Relaxed structures from a DFT study of these cases:
- a 2-atom Mo cluster on Pt(111)
- a single Mo adatom on Pt(111)
- a 3-atom Mo cluster on Pt(111)
- a 4-atom Mo cluster on Pt(111)
- a 5-atom Mo cluster on Pt(111)
- a 6-atom Mo cluster on Pt(111)

They can include metastable forms and reference structures, such as a clean host or a free molecule. Learned potentials proposed many of the starting structures, and made any amorphous part.

A slab (MoPt64), relaxed in r2SCAN+rVV10 with the first 32 atoms held:
65
Lattice="11.1036 0 0 5.5518 9.616 0 0 0 25.3" pbc="T T F"
Pt 1.388 0.801 2
Pt 4.164 0.801 2
Pt 6.94 0.801 2
Pt 9.716 0.801 2
Pt 2.776 3.205 2
Pt 5.552 3.205 2
Pt 8.328 3.205 2
Pt 11.104 3.205 2
Pt 4.164 5.609 2
Pt 6.94 5.609 2
Pt 9.716 5.609 2
Pt 12.492 5.609 2
Pt 5.552 8.013 2
Pt 8.328 8.013 2
Pt 11.104 8.013 2
Pt 13.879 8.013 2
Pt 2.776 1.603 4.266
Pt 5.552 1.603 4.266
Pt 8.328 1.603 4.266
Pt 11.104 1.603 4.266
Pt 4.164 4.007 4.266
Pt 6.94 4.007 4.266
Pt 9.716 4.007 4.266
Pt 12.492 4.007 4.266
Pt 5.552 6.411 4.266
Pt 8.328 6.411 4.266
Pt 11.104 6.411 4.266
Pt 13.879 6.411 4.266
Pt 6.94 8.815 4.266
Pt 9.716 8.815 4.266
Pt 12.492 8.815 4.266
Pt 15.267 8.815 4.266
Pt 5.543 0.006 6.507
Pt 8.34 0.007 6.507
Pt 1.39 2.385 6.521
Pt 4.164 2.395 6.507
Pt 6.942 2.406 6.506
Pt 9.72 2.395 6.507
Pt 2.781 4.809 6.488
Pt 5.563 4.817 6.507
Pt 8.321 4.817 6.507
Pt 11.104 4.809 6.488
Pt 4.185 7.225 6.52
Pt 9.699 7.225 6.521
Pt 12.494 7.218 6.488
Pt 6.941 7.239 6.59
Pt 5.575 9.605 6.59
Pt 8.307 9.605 6.589
Pt 4.171 0.808 8.802
Pt 6.94 0.81 8.79
Pt 9.711 0.809 8.802
Pt 5.558 3.204 8.789
Pt 8.322 3.204 8.788
Pt 2.798 3.263 8.787
Pt 11.085 3.262 8.786
Pt 4.131 5.568 8.787
Pt 6.942 5.603 8.802
Pt 9.754 5.567 8.786
Pt 12.494 5.613 8.793
Pt 11.164 8.007 8.787
Pt 13.826 8.008 8.787
Pt 1.39 1.046 8.922
Pt 5.345 7.895 8.926
Pt 8.541 7.895 8.924
Mo 6.943 8.818 10.334

A slab (MoPt64), relaxed in RPBE with the first 32 atoms held:
65
Lattice="11.2939 0 0 5.6469 9.7808 0 0 0 25.7336" pbc="T T F"
Pt 1.412 0.815 2.034
Pt 4.235 0.815 2.034
Pt 7.059 0.815 2.034
Pt 9.883 0.815 2.034
Pt 2.824 3.26 2.034
Pt 5.647 3.26 2.034
Pt 8.471 3.26 2.034
Pt 11.294 3.26 2.034
Pt 4.235 5.705 2.034
Pt 7.059 5.705 2.034
Pt 9.883 5.705 2.034
Pt 12.706 5.705 2.034
Pt 5.647 8.15 2.034
Pt 8.471 8.15 2.034
Pt 11.294 8.15 2.034
Pt 14.117 8.15 2.034
Pt 2.824 1.631 4.339
Pt 5.647 1.631 4.339
Pt 8.471 1.631 4.339
Pt 11.294 1.631 4.339
Pt 4.235 4.076 4.339
Pt 7.059 4.076 4.339
Pt 9.883 4.076 4.339
Pt 12.706 4.076 4.339
Pt 5.647 6.521 4.339
Pt 8.471 6.521 4.339
Pt 11.294 6.521 4.339
Pt 14.117 6.521 4.339
Pt 7.059 8.966 4.339
Pt 9.883 8.966 4.339
Pt 12.706 8.966 4.339
Pt 15.529 8.966 4.339
Pt 5.636 0.005 6.614
Pt 8.482 0.005 6.615
Pt 1.412 2.422 6.63
Pt 4.233 2.434 6.614
Pt 7.059 2.446 6.614
Pt 9.885 2.434 6.614
Pt 2.827 4.889 6.595
Pt 5.656 4.899 6.614
Pt 8.462 4.899 6.614
Pt 11.291 4.889 6.595
Pt 4.255 7.348 6.63
Pt 9.862 7.348 6.63
Pt 12.706 7.34 6.595
Pt 7.059 7.363 6.7
Pt 5.67 9.768 6.7
Pt 8.448 9.768 6.7
Pt 4.243 0.82 8.947
Pt 7.059 0.822 8.931
Pt 9.875 0.82 8.947
Pt 2.844 3.316 8.93
Pt 5.653 3.258 8.931
Pt 8.466 3.258 8.932
Pt 11.274 3.317 8.93
Pt 4.197 5.661 8.93
Pt 7.059 5.698 8.947
Pt 9.92 5.662 8.93
Pt 12.706 5.706 8.934
Pt 11.352 8.141 8.93
Pt 14.06 8.141 8.93
Pt 1.412 1.067 9.083
Pt 5.43 8.026 9.082
Pt 8.688 8.026 9.083
Mo 7.059 8.966 10.491

A slab (MoPt64), relaxed in PBEsol with the first 32 atoms held:
65
Lattice="11.0829 0 0 5.5415 9.5981 0 0 0 25.2529" pbc="T T F"
Pt 1.386 0.799 1.996
Pt 4.156 0.799 1.996
Pt 6.927 0.799 1.996
Pt 9.698 0.799 1.996
Pt 2.771 3.199 1.996
Pt 5.542 3.199 1.996
Pt 8.312 3.199 1.996
Pt 11.083 3.199 1.996
Pt 4.156 5.599 1.996
Pt 6.927 5.599 1.996
Pt 9.698 5.599 1.996
Pt 12.469 5.599 1.996
Pt 5.542 7.998 1.996
Pt 8.312 7.998 1.996
Pt 11.083 7.998 1.996
Pt 13.853 7.998 1.996
Pt 2.771 1.6 4.258
Pt 5.542 1.6 4.258
Pt 8.312 1.6 4.258
Pt 11.083 1.6 4.258
Pt 4.156 4 4.258
Pt 6.927 4 4.258
Pt 9.698 4 4.258
Pt 12.469 4 4.258
Pt 5.542 6.399 4.258
Pt 8.312 6.399 4.258
Pt 11.083 6.399 4.258
Pt 13.853 6.399 4.258
Pt 6.927 8.799 4.258
Pt 9.698 8.799 4.258
Pt 12.469 8.799 4.258
Pt 15.239 8.799 4.258
Pt 5.533 0.004 6.494
Pt 8.321 0.004 6.494
Pt 1.385 2.383 6.503
Pt 4.155 2.391 6.494
Pt 6.927 2.4 6.492
Pt 9.699 2.391 6.494
Pt 2.772 4.799 6.475
Pt 5.549 4.806 6.494
Pt 8.305 4.806 6.494
Pt 11.081 4.798 6.475
Pt 4.17 7.207 6.503
Pt 9.683 7.208 6.503
Pt 12.468 7.201 6.475
Pt 6.927 7.222 6.57
Pt 5.561 9.587 6.57
Pt 8.293 9.587 6.571
Pt 4.167 0.806 8.777
Pt 6.927 0.808 8.764
Pt 9.688 0.806 8.777
Pt 5.548 3.197 8.764
Pt 8.307 3.197 8.765
Pt 2.791 3.25 8.761
Pt 11.064 3.251 8.761
Pt 4.122 5.558 8.761
Pt 6.927 5.588 8.777
Pt 9.732 5.558 8.761
Pt 12.468 5.6 8.765
Pt 11.136 7.991 8.761
Pt 13.8 7.991 8.761
Pt 1.385 1.034 8.887
Pt 5.34 7.883 8.884
Pt 8.514 7.883 8.886
Mo 6.926 8.798 10.316

A slab (Mo2Pt64), relaxed in r2SCAN+rVV10 with the first 32 atoms held:
66
Lattice="11.1036 0 0 5.5518 9.616 0 0 0 25.3" pbc="T T F"
Pt 1.388 0.801 2
Pt 4.164 0.801 2
Pt 6.94 0.801 2
Pt 9.716 0.801 2
Pt 2.776 3.205 2
Pt 5.552 3.205 2
Pt 8.328 3.205 2
Pt 11.104 3.205 2
Pt 4.164 5.609 2
Pt 6.94 5.609 2
Pt 9.716 5.609 2
Pt 12.492 5.609 2
Pt 5.552 8.013 2
Pt 8.328 8.013 2
Pt 11.104 8.013 2
Pt 13.879 8.013 2
Pt 2.776 1.603 4.266
Pt 5.552 1.603 4.266
Pt 8.328 1.603 4.266
Pt 11.104 1.603 4.266
Pt 4.164 4.007 4.266
Pt 6.94 4.007 4.266
Pt 9.716 4.007 4.266
Pt 12.492 4.007 4.266
Pt 5.552 6.411 4.266
Pt 8.328 6.411 4.266
Pt 11.104 6.411 4.266
Pt 13.879 6.411 4.266
Pt 6.94 8.815 4.266
Pt 9.716 8.815 4.266
Pt 12.492 8.815 4.266
Pt 15.267 8.815 4.266
Pt 0.012 0.001 6.528
Pt 8.312 0 6.529
Pt 1.393 2.386 6.524
Pt 4.163 2.413 6.494
Pt 6.932 2.386 6.524
Pt 9.714 2.39 6.515
Pt 5.549 4.818 6.497
Pt 8.323 4.79 6.509
Pt 11.105 4.789 6.509
Pt 13.88 4.817 6.498
Pt 6.953 7.208 6.531
Pt 9.714 7.194 6.524
Pt 12.475 7.207 6.531
Pt 15.266 7.225 6.505
Pt 8.329 9.597 6.564
Pt 11.097 9.596 6.566
Pt 4.159 1.015 8.746
Pt 9.711 0.769 8.821
Pt 8.33 3.178 8.814
Pt 11.089 3.176 8.815
Pt 2.74 3.27 8.805
Pt 5.577 3.272 8.804
Pt 9.711 5.5 8.817
Pt 4.16 5.621 8.804
Pt 6.92 5.566 8.81
Pt 12.502 5.563 8.811
Pt 5.545 7.996 8.805
Pt 13.88 7.996 8.805
Pt 1.331 0.813 8.88
Pt 6.988 0.815 8.879
Pt 11.094 7.848 8.874
Pt 8.333 7.851 8.873
Mo 8.623 9.426 10.694
Mo 10.804 9.426 10.691

A slab (Mo2Pt64), relaxed in r2SCAN+rVV10 with the first 32 atoms held:
66
Lattice="11.1036 0 0 5.5518 9.616 0 0 0 25.3" pbc="T T F"
Pt 1.388 0.801 2
Pt 4.164 0.801 2
Pt 6.94 0.801 2
Pt 9.716 0.801 2
Pt 2.776 3.205 2
Pt 5.552 3.205 2
Pt 8.328 3.205 2
Pt 11.104 3.205 2
Pt 4.164 5.609 2
Pt 6.94 5.609 2
Pt 9.716 5.609 2
Pt 12.492 5.609 2
Pt 5.552 8.013 2
Pt 8.328 8.013 2
Pt 11.104 8.013 2
Pt 13.879 8.013 2
Pt 2.776 1.603 4.266
Pt 5.552 1.603 4.266
Pt 8.328 1.603 4.266
Pt 11.104 1.603 4.266
Pt 4.164 4.007 4.266
Pt 6.94 4.007 4.266
Pt 9.716 4.007 4.266
Pt 12.492 4.007 4.266
Pt 5.552 6.411 4.266
Pt 8.328 6.411 4.266
Pt 11.104 6.411 4.266
Pt 13.879 6.411 4.266
Pt 6.94 8.815 4.266
Pt 9.716 8.815 4.266
Pt 12.492 8.815 4.266
Pt 15.267 8.815 4.266
Pt 4.161 2.377 6.515
Pt 6.949 2.383 6.496
Pt 9.713 2.404 6.492
Pt 12.477 2.384 6.497
Pt 2.771 4.788 6.525
Pt 5.551 4.788 6.525
Pt 8.312 4.813 6.522
Pt 11.114 4.814 6.523
Pt 9.712 7.2 6.515
Pt 5.547 9.586 6.525
Pt 8.321 9.591 6.512
Pt 11.103 9.591 6.511
Pt 13.877 9.585 6.526
Pt 4.16 7.189 6.567
Pt 6.915 7.191 6.555
Pt 12.509 7.191 6.557
Pt 4.155 0.73 8.806
Pt 1.387 0.787 8.805
Pt 6.923 0.786 8.805
Pt 9.707 0.865 8.796
Pt 2.734 3.087 8.799
Pt 5.578 3.086 8.798
Pt 8.329 3.186 8.804
Pt 11.089 3.186 8.805
Pt 4.155 5.348 8.788
Pt 9.709 5.584 8.819
Pt 8.32 7.973 8.808
Pt 11.093 7.973 8.808
Pt 6.981 5.534 8.898
Pt 12.437 5.535 8.902
Pt 5.522 8.124 8.887
Pt 13.893 8.122 8.891
Mo 5.259 6.566 10.719
Mo 14.166 6.562 10.72

A slab (Mo2Pt64), relaxed in RPBE with the first 32 atoms held:
66
Lattice="11.2939 0 0 5.6469 9.7808 0 0 0 25.7336" pbc="T T F"
Pt 1.412 0.815 2.034
Pt 4.235 0.815 2.034
Pt 7.059 0.815 2.034
Pt 9.883 0.815 2.034
Pt 2.824 3.26 2.034
Pt 5.647 3.26 2.034
Pt 8.471 3.26 2.034
Pt 11.294 3.26 2.034
Pt 4.235 5.705 2.034
Pt 7.059 5.705 2.034
Pt 9.883 5.705 2.034
Pt 12.706 5.705 2.034
Pt 5.647 8.15 2.034
Pt 8.471 8.15 2.034
Pt 11.294 8.15 2.034
Pt 14.117 8.15 2.034
Pt 2.824 1.631 4.339
Pt 5.647 1.631 4.339
Pt 8.471 1.631 4.339
Pt 11.294 1.631 4.339
Pt 4.235 4.076 4.339
Pt 7.059 4.076 4.339
Pt 9.883 4.076 4.339
Pt 12.706 4.076 4.339
Pt 5.647 6.521 4.339
Pt 8.471 6.521 4.339
Pt 11.294 6.521 4.339
Pt 14.117 6.521 4.339
Pt 7.059 8.966 4.339
Pt 9.883 8.966 4.339
Pt 12.706 8.966 4.339
Pt 15.529 8.966 4.339
Pt 0.018 0.003 6.636
Pt 8.454 0.003 6.636
Pt 1.421 2.428 6.629
Pt 7.052 2.427 6.629
Pt 9.884 2.431 6.62
Pt 4.236 2.453 6.604
Pt 5.647 4.903 6.601
Pt 8.469 4.876 6.613
Pt 11.298 4.877 6.613
Pt 14.119 4.905 6.601
Pt 7.079 7.338 6.639
Pt 9.883 7.326 6.632
Pt 12.687 7.339 6.64
Pt 15.53 7.354 6.609
Pt 8.48 9.766 6.679
Pt 11.287 9.766 6.678
Pt 4.239 1.053 8.911
Pt 2.795 3.341 8.941
Pt 5.684 3.339 8.942
Pt 4.238 5.729 8.94
Pt 7.047 5.666 8.947
Pt 12.723 5.669 8.948
Pt 5.644 8.141 8.944
Pt 14.123 8.141 8.945
Pt 1.366 0.833 9.029
Pt 7.109 0.831 9.031
Pt 9.884 0.789 8.96
Pt 8.482 3.234 8.951
Pt 11.29 3.236 8.951
Pt 9.885 5.595 8.956
Pt 8.484 7.981 9.033
Pt 11.282 7.983 9.033
Mo 8.787 9.582 10.868
Mo 10.978 9.581 10.87

A slab (Mo2Pt64), relaxed in PBEsol with the first 32 atoms held:
66
Lattice="11.0829 0 0 5.5415 9.5981 0 0 0 25.2529" pbc="T T F"
Pt 1.386 0.799 1.996
Pt 4.156 0.799 1.996
Pt 6.927 0.799 1.996
Pt 9.698 0.799 1.996
Pt 2.771 3.199 1.996
Pt 5.542 3.199 1.996
Pt 8.312 3.199 1.996
Pt 11.083 3.199 1.996
Pt 4.156 5.599 1.996
Pt 6.927 5.599 1.996
Pt 9.698 5.599 1.996
Pt 12.469 5.599 1.996
Pt 5.542 7.998 1.996
Pt 8.312 7.998 1.996
Pt 11.083 7.998 1.996
Pt 13.853 7.998 1.996
Pt 2.771 1.6 4.258
Pt 5.542 1.6 4.258
Pt 8.312 1.6 4.258
Pt 11.083 1.6 4.258
Pt 4.156 4 4.258
Pt 6.927 4 4.258
Pt 9.698 4 4.258
Pt 12.469 4 4.258
Pt 5.542 6.399 4.258
Pt 8.312 6.399 4.258
Pt 11.083 6.399 4.258
Pt 13.853 6.399 4.258
Pt 6.927 8.799 4.258
Pt 9.698 8.799 4.258
Pt 12.469 8.799 4.258
Pt 15.239 8.799 4.258
Pt 0.013 0.004 6.513
Pt 8.3 0.004 6.514
Pt 1.392 2.387 6.509
Pt 4.156 2.415 6.477
Pt 6.921 2.386 6.509
Pt 9.698 2.391 6.499
Pt 5.539 4.813 6.483
Pt 8.308 4.786 6.493
Pt 11.088 4.787 6.493
Pt 13.857 4.814 6.483
Pt 6.939 7.199 6.514
Pt 9.698 7.187 6.508
Pt 12.457 7.2 6.514
Pt 15.24 7.215 6.492
Pt 8.317 9.584 6.547
Pt 11.08 9.585 6.547
Pt 4.158 1.016 8.727
Pt 9.699 0.783 8.79
Pt 8.321 3.183 8.782
Pt 11.078 3.185 8.781
Pt 2.744 3.273 8.773
Pt 5.572 3.272 8.773
Pt 9.699 5.511 8.78
Pt 4.157 5.62 8.773
Pt 6.917 5.569 8.777
Pt 12.481 5.571 8.777
Pt 8.319 7.856 8.847
Pt 11.076 7.857 8.846
Pt 5.537 7.993 8.778
Pt 13.859 7.993 8.778
Pt 1.34 0.82 8.85
Pt 6.975 0.82 8.852
Mo 8.608 9.426 10.674
Mo 10.79 9.425 10.675

A slab (Mo3Pt64), relaxed in r2SCAN+rVV10 with the first 32 atoms held:
67
Lattice="11.1036 0 0 5.5518 9.616 0 0 0 25.3" pbc="T T F"
Pt 1.388 0.801 2
Pt 4.164 0.801 2
Pt 6.94 0.801 2
Pt 9.716 0.801 2
Pt 2.776 3.205 2
Pt 5.552 3.205 2
Pt 8.328 3.205 2
Pt 11.104 3.205 2
Pt 4.164 5.609 2
Pt 6.94 5.609 2
Pt 9.716 5.609 2
Pt 12.492 5.609 2
Pt 5.552 8.013 2
Pt 8.328 8.013 2
Pt 11.104 8.013 2
Pt 13.879 8.013 2
Pt 2.776 1.603 4.266
Pt 5.552 1.603 4.266
Pt 8.328 1.603 4.266
Pt 11.104 1.603 4.266
Pt 4.164 4.007 4.266
Pt 6.94 4.007 4.266
Pt 9.716 4.007 4.266
Pt 12.492 4.007 4.266
Pt 5.552 6.411 4.266
Pt 8.328 6.411 4.266
Pt 11.104 6.411 4.266
Pt 13.879 6.411 4.266
Pt 6.94 8.815 4.266
Pt 9.716 8.815 4.266
Pt 12.492 8.815 4.266
Pt 15.267 8.815 4.266
Pt 2.778 0.001 6.502
Pt 5.552 0.002 6.502
Pt 8.334 0.001 6.532
Pt 11.1 0.001 6.531
Pt 1.392 2.403 6.521
Pt 4.165 2.404 6.502
Pt 6.937 2.403 6.52
Pt 9.717 2.4 6.538
Pt 5.555 4.814 6.531
Pt 8.325 4.812 6.538
Pt 11.107 4.811 6.54
Pt 13.878 4.812 6.531
Pt 4.164 7.213 6.522
Pt 6.938 7.209 6.531
Pt 9.717 7.216 6.521
Pt 12.494 7.209 6.532
Pt 1.417 0.755 8.82
Pt 4.166 0.803 8.814
Pt 6.914 0.759 8.819
Pt 8.214 3.14 8.776
Pt 11.225 3.135 8.781
Pt 2.831 3.203 8.82
Pt 5.502 3.205 8.819
Pt 4.163 5.616 8.841
Pt 9.714 5.75 8.78
Pt 5.542 8.008 8.84
Pt 13.884 8.01 8.841
Pt 8.301 8.062 8.82
Pt 11.128 8.063 8.82
Pt 9.716 0.731 8.898
Pt 6.879 5.646 8.898
Pt 12.551 5.644 8.896
Mo 9.716 2.625 10.791
Mo 8.518 4.698 10.79
Mo 10.911 4.697 10.788

A slab (Mo3Pt64), relaxed in RPBE with the first 32 atoms held:
67
Lattice="11.2939 0 0 5.6469 9.7808 0 0 0 25.7336" pbc="T T F"
Pt 1.412 0.815 2.034
Pt 4.235 0.815 2.034
Pt 7.059 0.815 2.034
Pt 9.883 0.815 2.034
Pt 2.824 3.26 2.034
Pt 5.647 3.26 2.034
Pt 8.471 3.26 2.034
Pt 11.294 3.26 2.034
Pt 4.235 5.705 2.034
Pt 7.059 5.705 2.034
Pt 9.883 5.705 2.034
Pt 12.706 5.705 2.034
Pt 5.647 8.15 2.034
Pt 8.471 8.15 2.034
Pt 11.294 8.15 2.034
Pt 14.117 8.15 2.034
Pt 2.824 1.631 4.339
Pt 5.647 1.631 4.339
Pt 8.471 1.631 4.339
Pt 11.294 1.631 4.339
Pt 4.235 4.076 4.339
Pt 7.059 4.076 4.339
Pt 9.883 4.076 4.339
Pt 12.706 4.076 4.339
Pt 5.647 6.521 4.339
Pt 8.471 6.521 4.339
Pt 11.294 6.521 4.339
Pt 14.117 6.521 4.339
Pt 7.059 8.966 4.339
Pt 9.883 8.966 4.339
Pt 12.706 8.966 4.339
Pt 15.529 8.966 4.339
Pt 2.824 0.001 6.603
Pt 5.648 0 6.603
Pt 8.477 0.002 6.635
Pt 11.287 0.003 6.635
Pt 4.235 2.446 6.603
Pt 7.062 2.448 6.631
Pt 9.882 2.445 6.648
Pt 12.703 2.447 6.63
Pt 5.652 4.896 6.635
Pt 8.47 4.891 6.648
Pt 11.295 4.892 6.647
Pt 14.113 4.897 6.635
Pt 4.236 7.337 6.626
Pt 7.057 7.329 6.635
Pt 9.882 7.333 6.629
Pt 12.708 7.329 6.635
Pt 4.234 0.815 8.947
Pt 8.337 3.184 8.941
Pt 11.423 3.188 8.937
Pt 9.884 5.855 8.937
Pt 1.442 0.768 8.953
Pt 7.027 0.765 8.953
Pt 9.882 0.751 9.048
Pt 2.881 3.261 8.953
Pt 5.587 3.26 8.953
Pt 4.236 5.718 8.977
Pt 7.003 5.739 9.048
Pt 12.764 5.74 9.049
Pt 5.641 8.148 8.977
Pt 14.128 8.147 8.977
Pt 8.444 8.202 8.952
Pt 11.323 8.202 8.953
Mo 9.884 2.685 10.96
Mo 8.679 4.773 10.96
Mo 11.089 4.772 10.963

A slab (Mo3Pt64), relaxed in PBEsol with the first 32 atoms held:
67
Lattice="11.0829 0 0 5.5415 9.5981 0 0 0 25.2529" pbc="T T F"
Pt 1.386 0.799 1.996
Pt 4.156 0.799 1.996
Pt 6.927 0.799 1.996
Pt 9.698 0.799 1.996
Pt 2.771 3.199 1.996
Pt 5.542 3.199 1.996
Pt 8.312 3.199 1.996
Pt 11.083 3.199 1.996
Pt 4.156 5.599 1.996
Pt 6.927 5.599 1.996
Pt 9.698 5.599 1.996
Pt 12.469 5.599 1.996
Pt 5.542 7.998 1.996
Pt 8.312 7.998 1.996
Pt 11.083 7.998 1.996
Pt 13.853 7.998 1.996
Pt 2.771 1.6 4.258
Pt 5.542 1.6 4.258
Pt 8.312 1.6 4.258
Pt 11.083 1.6 4.258
Pt 4.156 4 4.258
Pt 6.927 4 4.258
Pt 9.698 4 4.258
Pt 12.469 4 4.258
Pt 5.542 6.399 4.258
Pt 8.312 6.399 4.258
Pt 11.083 6.399 4.258
Pt 13.853 6.399 4.258
Pt 6.927 8.799 4.258
Pt 9.698 8.799 4.258
Pt 12.469 8.799 4.258
Pt 15.239 8.799 4.258
Pt 2.772 0.001 6.486
Pt 5.541 0.001 6.486
Pt 8.317 0.001 6.513
Pt 11.078 0.001 6.513
Pt 1.389 2.398 6.503
Pt 4.156 2.399 6.486
Pt 6.923 2.398 6.504
Pt 9.697 2.397 6.521
Pt 5.544 4.803 6.513
Pt 8.309 4.801 6.521
Pt 11.086 4.801 6.52
Pt 13.851 4.804 6.513
Pt 4.156 7.199 6.504
Pt 6.925 7.195 6.513
Pt 9.697 7.204 6.503
Pt 12.47 7.195 6.513
Pt 1.412 0.76 8.786
Pt 4.156 0.8 8.78
Pt 6.9 0.759 8.786
Pt 8.196 3.133 8.759
Pt 11.196 3.135 8.757
Pt 2.819 3.198 8.786
Pt 5.492 3.198 8.786
Pt 4.157 5.607 8.803
Pt 9.698 5.73 8.757
Pt 5.537 7.996 8.804
Pt 8.291 8.042 8.786
Pt 11.106 8.042 8.786
Pt 13.861 7.996 8.803
Pt 9.698 0.737 8.86
Pt 6.871 5.632 8.86
Pt 12.525 5.632 8.861
Mo 9.698 2.621 10.763
Mo 8.503 4.69 10.763
Mo 10.893 4.69 10.764

A slab (Mo4Pt64), relaxed in r2SCAN+rVV10 with the first 32 atoms held:
68
Lattice="11.1036 0 0 5.5518 9.616 0 0 0 25.3" pbc="T T F"
Pt 1.388 0.801 2
Pt 4.164 0.801 2
Pt 6.94 0.801 2
Pt 9.716 0.801 2
Pt 2.776 3.205 2
Pt 5.552 3.205 2
Pt 8.328 3.205 2
Pt 11.104 3.205 2
Pt 4.164 5.609 2
Pt 6.94 5.609 2
Pt 9.716 5.609 2
Pt 12.492 5.609 2
Pt 5.552 8.013 2
Pt 8.328 8.013 2
Pt 11.104 8.013 2
Pt 13.879 8.013 2
Pt 2.776 1.603 4.266
Pt 5.552 1.603 4.266
Pt 8.328 1.603 4.266
Pt 11.104 1.603 4.266
Pt 4.164 4.007 4.266
Pt 6.94 4.007 4.266
Pt 9.716 4.007 4.266
Pt 12.492 4.007 4.266
Pt 5.552 6.411 4.266
Pt 8.328 6.411 4.266
Pt 11.104 6.411 4.266
Pt 13.879 6.411 4.266
Pt 6.94 8.815 4.266
Pt 9.716 8.815 4.266
Pt 12.492 8.815 4.266
Pt 15.267 8.815 4.266
Pt 8.312 0.002 6.522
Pt 11.1 0.006 6.523
Pt 1.402 2.404 6.533
Pt 4.148 2.393 6.542
Pt 6.933 2.39 6.522
Pt 9.732 2.414 6.499
Pt 5.563 4.78 6.503
Pt 8.331 4.802 6.523
Pt 11.11 4.821 6.533
Pt 13.856 4.795 6.513
Pt 6.928 7.206 6.547
Pt 9.688 7.213 6.544
Pt 12.474 7.204 6.543
Pt 15.249 7.236 6.503
Pt 8.315 9.592 6.544
Pt 11.086 9.606 6.52
Pt 4.188 5.625 8.646
Pt 1.39 0.846 8.839
Pt 4.13 0.756 8.84
Pt 6.909 0.784 8.836
Pt 9.68 0.844 8.811
Pt 8.346 3.154 8.81
Pt 11.101 3.205 8.829
Pt 7.058 5.515 8.818
Pt 9.755 5.59 8.839
Pt 11.047 8.008 8.84
Pt 5.528 8.164 8.817
Pt 5.543 3.084 8.882
Pt 2.767 3.164 8.921
Pt 12.451 5.624 8.921
Pt 13.769 8.068 8.882
Pt 8.303 8 8.958
Mo 5.382 4.749 10.839
Mo 6.493 6.955 10.784
Mo 15.132 7.096 10.839
Mo 3.057 4.971 10.879

A slab (Mo4Pt64), relaxed in r2SCAN+rVV10 with the first 32 atoms held:
68
Lattice="11.1036 0 0 5.5518 9.616 0 0 0 25.3" pbc="T T F"
Pt 1.388 0.801 2
Pt 4.164 0.801 2
Pt 6.94 0.801 2
Pt 9.716 0.801 2
Pt 2.776 3.205 2
Pt 5.552 3.205 2
Pt 8.328 3.205 2
Pt 11.104 3.205 2
Pt 4.164 5.609 2
Pt 6.94 5.609 2
Pt 9.716 5.609 2
Pt 12.492 5.609 2
Pt 5.552 8.013 2
Pt 8.328 8.013 2
Pt 11.104 8.013 2
Pt 13.879 8.013 2
Pt 2.776 1.603 4.266
Pt 5.552 1.603 4.266
Pt 8.328 1.603 4.266
Pt 11.104 1.603 4.266
Pt 4.164 4.007 4.266
Pt 6.94 4.007 4.266
Pt 9.716 4.007 4.266
Pt 12.492 4.007 4.266
Pt 5.552 6.411 4.266
Pt 8.328 6.411 4.266
Pt 11.104 6.411 4.266
Pt 13.879 6.411 4.266
Pt 6.94 8.815 4.266
Pt 9.716 8.815 4.266
Pt 12.492 8.815 4.266
Pt 15.267 8.815 4.266
Pt 2.774 0.001 6.507
Pt 11.101 0.003 6.516
Pt 4.171 2.395 6.538
Pt 6.952 2.39 6.543
Pt 9.697 2.414 6.525
Pt 12.488 2.404 6.517
Pt 2.776 4.787 6.518
Pt 5.582 4.79 6.509
Pt 8.345 4.803 6.543
Pt 11.13 4.82 6.535
Pt 4.181 7.222 6.517
Pt 6.95 7.21 6.538
Pt 9.733 7.211 6.523
Pt 11.113 9.601 6.523
Pt 13.882 9.587 6.534
Pt 12.523 7.194 6.57
Pt 4.193 5.592 8.672
Pt 4.157 0.747 8.818
Pt 6.962 0.743 8.834
Pt 1.375 0.807 8.816
Pt 9.703 0.833 8.819
Pt 5.555 3.072 8.841
Pt 11.069 3.197 8.82
Pt 9.775 5.614 8.835
Pt 7.055 5.67 8.838
Pt 8.37 8.043 8.818
Pt 11.123 7.999 8.84
Pt 2.705 3.138 8.89
Pt 12.474 5.572 8.948
Pt 13.901 8.043 8.946
Pt 5.572 8.106 8.889
Pt 8.316 3.209 8.968
Mo 6.511 4.255 10.838
Mo 4.046 4.115 10.867
Mo 14.163 6.248 10.901
Mo 5.398 6.459 10.868

A slab (Mo4Pt64), relaxed in r2SCAN+rVV10 with the first 32 atoms held:
68
Lattice="11.1036 0 0 5.5518 9.616 0 0 0 25.3" pbc="T T F"
Pt 1.388 0.801 2
Pt 4.164 0.801 2
Pt 6.94 0.801 2
Pt 9.716 0.801 2
Pt 2.776 3.205 2
Pt 5.552 3.205 2
Pt 8.328 3.205 2
Pt 11.104 3.205 2
Pt 4.164 5.609 2
Pt 6.94 5.609 2
Pt 9.716 5.609 2
Pt 12.492 5.609 2
Pt 5.552 8.013 2
Pt 8.328 8.013 2
Pt 11.104 8.013 2
Pt 13.879 8.013 2
Pt 2.776 1.603 4.266
Pt 5.552 1.603 4.266
Pt 8.328 1.603 4.266
Pt 11.104 1.603 4.266
Pt 4.164 4.007 4.266
Pt 6.94 4.007 4.266
Pt 9.716 4.007 4.266
Pt 12.492 4.007 4.266
Pt 5.552 6.411 4.266
Pt 8.328 6.411 4.266
Pt 11.104 6.411 4.266
Pt 13.879 6.411 4.266
Pt 6.94 8.815 4.266
Pt 9.716 8.815 4.266
Pt 12.492 8.815 4.266
Pt 15.267 8.815 4.266
Pt 8.334 0.001 6.534
Pt 11.097 0.001 6.534
Pt 1.398 2.398 6.505
Pt 4.163 2.405 6.502
Pt 6.929 2.398 6.505
Pt 9.715 2.4 6.544
Pt 5.556 4.813 6.534
Pt 8.325 4.808 6.545
Pt 11.105 4.808 6.545
Pt 13.874 4.812 6.534
Pt 4.163 7.211 6.521
Pt 6.938 7.205 6.534
Pt 9.715 7.223 6.505
Pt 12.492 7.205 6.533
Pt 8.325 9.614 6.503
Pt 11.105 9.614 6.502
Pt 1.414 0.759 8.818
Pt 4.162 0.8 8.806
Pt 6.912 0.759 8.818
Pt 8.211 3.136 8.783
Pt 11.217 3.136 8.785
Pt 2.823 3.2 8.817
Pt 5.502 3.2 8.816
Pt 4.163 5.614 8.835
Pt 9.714 5.741 8.784
Pt 5.546 8.007 8.835
Pt 13.884 8.007 8.835
Pt 8.306 8.055 8.818
Pt 11.123 8.055 8.817
Pt 9.715 0.735 8.906
Pt 6.886 5.638 8.907
Pt 12.543 5.638 8.906
Mo 9.713 2.568 10.829
Mo 8.476 4.719 10.831
Mo 10.954 4.721 10.831
Mo 9.723 3.999 12.815
